Relaxed structures from a DFT study of Ga on Si's site next to N on Si's site in Si (Fd-3m)

They can include metastable forms, forms that only their symmetry keeps from distorting, and reference structures, such as a clean host or a free molecule. Many lattices were held, and may come from another functional. Learned potentials proposed many of the starting structures, and made any amorphous part.

A supercell with the defect (1 Ga, 1 N and 62 Si atoms), relaxed in r2SCAN:
64
Lattice="10.8884 0 0 0 0 10.8885 0 -10.8885 0" pbc="T T T"
Si 6.119 -4.68 0.582
Si 8.758 -2.027 0.575
Si 0.675 -10.205 0.684
Si 6.178 -10.165 0.722
Si 3.396 -7.479 0.684
Si 8.851 -7.481 0.666
Si 0.669 -4.765 0.67
Si 3.36 -2.11 0.724
Si 10.201 -8.844 2.044
Si 2.037 -6.113 2.044
Si 7.484 -6.087 1.986
Si 4.765 -3.417 2.046
Si 10.166 -3.393 1.987
Si 7.5 -0.677 2.042
Si 4.758 -8.826 2.059
Si 2.027 -0.682 2.055
Si 3.398 -10.206 3.408
Si 8.853 -10.225 3.413
Si 0.684 -7.49 3.399
Si 6.126 -7.466 3.426
Si 3.415 -4.769 3.413
Si 8.856 -4.772 3.376
Si 0.662 -2.05 3.422
Si 6.129 -2.046 3.396
Si 7.503 -3.417 4.741
Si 7.479 -8.901 4.801
Si 2.039 -8.844 4.77
Si 4.766 -6.095 4.794
Si 10.216 -6.133 4.756
Si 2.098 -3.397 4.803
Si 4.766 -0.681 4.756
Si 10.185 -0.69 4.789
Si 0.671 -10.223 6.121
Si 3.418 -7.482 6.119
Si 8.855 -7.517 6.118
Si 0.707 -4.773 6.115
Si 6.107 -10.315 6.215
Si 6.155 -4.734 6.155
Si 8.817 -2.073 6.156
Si 3.508 -2.028 6.212
Si 10.171 -8.9 7.495
Si 4.766 -8.843 7.477
Si 2.098 -6.087 7.486
Si 7.505 -6.145 7.468
Si 10.231 -3.417 7.469
Si 2.041 -0.677 7.471
Si 5.066 -3.234 7.648
Si 7.322 -0.976 7.65
N 6.355 -2.273 8.617
Si 3.363 -10.167 8.791
Si 0.657 -7.464 8.845
Si 6.128 -7.489 8.844
Si 8.818 -4.734 8.817
Si 0.688 -2.046 8.843
Si 8.756 -10.315 8.865
Si 3.501 -4.681 8.852
Si 7.324 -3.235 9.906
Si 2.024 -8.828 10.209
Si 7.494 -8.843 10.206
Si 4.764 -6.125 10.207
Si 10.179 -6.094 10.207
Si 2.038 -3.417 10.207
Si 10.216 -0.682 10.205
Ga 4.621 -0.546 10.351

A supercell with the defect (1 Ga, 1 N and 62 Si atoms), relaxed in HSE06:
64
Lattice="10.8884 0 0 0 0 10.8885 0 -10.8885 0" pbc="T T T"
Si 6.119 -4.679 0.58
Si 8.757 -2.027 0.573
Si 0.674 -10.205 0.685
Si 6.182 -10.159 0.728
Si 3.396 -7.478 0.685
Si 8.851 -7.481 0.665
Si 0.668 -4.766 0.67
Si 3.352 -2.114 0.732
Si 10.201 -8.843 2.044
Si 2.037 -6.113 2.044
Si 7.483 -6.086 1.984
Si 4.766 -3.418 2.046
Si 10.166 -3.392 1.986
Si 7.5 -0.678 2.043
Si 4.759 -8.823 2.062
Si 2.023 -0.682 2.059
Si 3.397 -10.206 3.408
Si 8.853 -10.225 3.413
Si 0.684 -7.49 3.399
Si 6.127 -7.464 3.428
Si 3.415 -4.77 3.413
Si 8.857 -4.773 3.375
Si 0.66 -2.05 3.425
Si 6.129 -2.046 3.397
Si 7.504 -3.417 4.74
Si 7.478 -8.902 4.801
Si 2.039 -8.843 4.77
Si 4.767 -6.094 4.794
Si 10.216 -6.132 4.756
Si 2.099 -3.396 4.803
Si 4.766 -0.68 4.756
Si 10.183 -0.689 4.791
Si 0.67 -10.223 6.121
Si 3.418 -7.482 6.119
Si 8.855 -7.519 6.117
Si 0.709 -4.773 6.115
Si 6.108 -10.318 6.217
Si 6.157 -4.735 6.154
Si 8.817 -2.076 6.155
Si 3.51 -2.028 6.213
Si 10.171 -8.901 7.495
Si 4.767 -8.842 7.475
Si 2.1 -6.087 7.487
Si 7.506 -6.146 7.466
Si 10.233 -3.417 7.468
Si 2.041 -0.678 7.47
Si 5.073 -3.234 7.648
Si 7.322 -0.984 7.65
N 6.361 -2.279 8.611
Si 3.356 -10.16 8.788
Si 0.655 -7.462 8.844
Si 6.128 -7.489 8.844
Si 8.819 -4.735 8.815
Si 0.688 -2.047 8.843
Si 8.755 -10.319 8.864
Si 3.504 -4.679 8.852
Si 7.324 -3.235 9.899
Si 2.02 -8.823 10.209
Si 7.496 -8.843 10.204
Si 4.765 -6.125 10.206
Si 10.178 -6.092 10.206
Si 2.038 -3.418 10.206
Si 10.217 -0.682 10.205
Ga 4.614 -0.539 10.357

A supercell with the defect (1 Ga, 1 N and 62 Si atoms), relaxed in PBEsol:
64
Lattice="10.8884 0 0 0 0 10.8885 0 -10.8885 0" pbc="T T T"
Si 6.114 -4.684 0.595
Si 8.762 -2.021 0.587
Si 0.683 -10.206 0.682
Si 6.167 -10.215 0.675
Si 3.398 -7.489 0.685
Si 8.851 -7.479 0.671
Si 0.666 -4.766 0.675
Si 3.405 -2.096 0.679
Si 4.77 -8.852 2.035
Si 10.205 -8.845 2.042
Si 2.038 -6.119 2.043
Si 7.484 -6.085 1.992
Si 4.757 -3.417 2.048
Si 10.168 -3.392 1.993
Si 2.054 -0.686 2.029
Si 7.501 -0.668 2.045
Si 3.4 -10.205 3.4
Si 8.853 -10.218 3.417
Si 0.682 -7.489 3.399
Si 6.122 -7.472 3.42
Si 3.41 -4.771 3.416
Si 8.853 -4.766 3.384
Si 0.672 -2.045 3.413
Si 6.128 -2.044 3.393
Si 7.497 -3.409 4.748
Si 7.478 -8.894 4.803
Si 2.039 -8.844 4.765
Si 4.764 -6.09 4.8
Si 10.212 -6.13 4.758
Si 2.092 -3.398 4.803
Si 4.765 -0.68 4.753
Si 10.182 -0.689 4.793
Si 0.667 -10.215 6.12
Si 3.412 -7.48 6.119
Si 8.851 -7.508 6.124
Si 0.698 -4.769 6.118
Si 6.1 -10.303 6.214
Si 6.149 -4.715 6.174
Si 8.797 -2.067 6.177
Si 3.495 -2.022 6.209
Si 10.171 -8.892 7.498
Si 4.757 -8.839 7.479
Si 2.091 -6.087 7.485
Si 7.497 -6.138 7.475
Si 10.225 -3.411 7.475
Si 2.038 -0.666 7.47
Si 5.029 -3.216 7.667
Si 7.301 -0.941 7.671
N 6.26 -2.179 8.71
Si 3.409 -10.213 8.804
Si 6.124 -7.49 8.847
Si 8.797 -4.713 8.823
Si 0.691 -2.044 8.842
Si 8.756 -10.303 8.873
Si 0.664 -7.47 8.853
Si 3.487 -4.684 8.856
Si 7.304 -3.215 9.941
Si 2.049 -8.853 10.203
Si 7.491 -8.84 10.216
Si 4.761 -6.126 10.209
Si 10.171 -6.088 10.209
Si 2.035 -3.416 10.215
Ga 4.814 -0.737 10.157
Si 10.219 -0.681 10.205

A supercell with the defect (1 Ga, 1 N and 62 Si atoms), relaxed in RPBE:
64
Lattice="10.8884 0 0 0 0 10.8885 0 -10.8885 0" pbc="T T T"
Si 6.118 -4.684 0.591
Si 8.763 -2.026 0.584
Si 0.68 -10.206 0.682
Si 6.178 -10.186 0.701
Si 3.398 -7.484 0.684
Si 8.852 -7.48 0.668
Si 0.667 -4.767 0.673
Si 3.377 -2.11 0.706
Si 4.766 -8.839 2.046
Si 10.203 -8.845 2.043
Si 2.038 -6.117 2.044
Si 7.484 -6.087 1.99
Si 4.762 -3.42 2.049
Si 10.168 -3.392 1.991
Si 2.04 -0.685 2.043
Si 7.502 -0.673 2.045
Si 3.4 -10.206 3.403
Si 8.854 -10.221 3.415
Si 0.683 -7.489 3.399
Si 6.125 -7.469 3.423
Si 3.412 -4.771 3.415
Si 8.854 -4.769 3.381
Si 0.668 -2.048 3.418
Si 6.128 -2.045 3.394
Si 7.499 -3.413 4.745
Si 7.477 -8.897 4.801
Si 2.04 -8.844 4.767
Si 4.766 -6.092 4.797
Si 10.214 -6.131 4.757
Si 2.095 -3.397 4.802
Si 4.766 -0.681 4.755
Si 10.183 -0.69 4.791
Si 0.668 -10.218 6.118
Si 3.414 -7.48 6.118
Si 8.852 -7.512 6.12
Si 0.702 -4.77 6.117
Si 6.105 -10.307 6.213
Si 6.151 -4.724 6.165
Si 8.807 -2.069 6.165
Si 3.499 -2.027 6.209
Si 10.172 -8.895 7.497
Si 4.762 -8.84 7.476
Si 2.094 -6.088 7.486
Si 7.5 -6.141 7.472
Si 10.227 -3.413 7.473
Si 2.037 -0.673 7.467
Si 5.039 -3.228 7.655
Si 7.315 -0.951 7.657
N 6.296 -2.214 8.676
Si 3.381 -10.186 8.791
Si 0.661 -7.466 8.848
Si 6.126 -7.489 8.846
Si 8.808 -4.725 8.822
Si 0.689 -2.045 8.842
Si 8.76 -10.307 8.866
Si 3.492 -4.684 8.852
Si 7.317 -3.228 9.933
Si 2.036 -8.839 10.204
Si 7.495 -8.841 10.209
Si 4.764 -6.125 10.208
Si 10.175 -6.091 10.208
Si 2.035 -3.42 10.21
Ga 4.728 -0.654 10.242
Si 10.218 -0.681 10.205
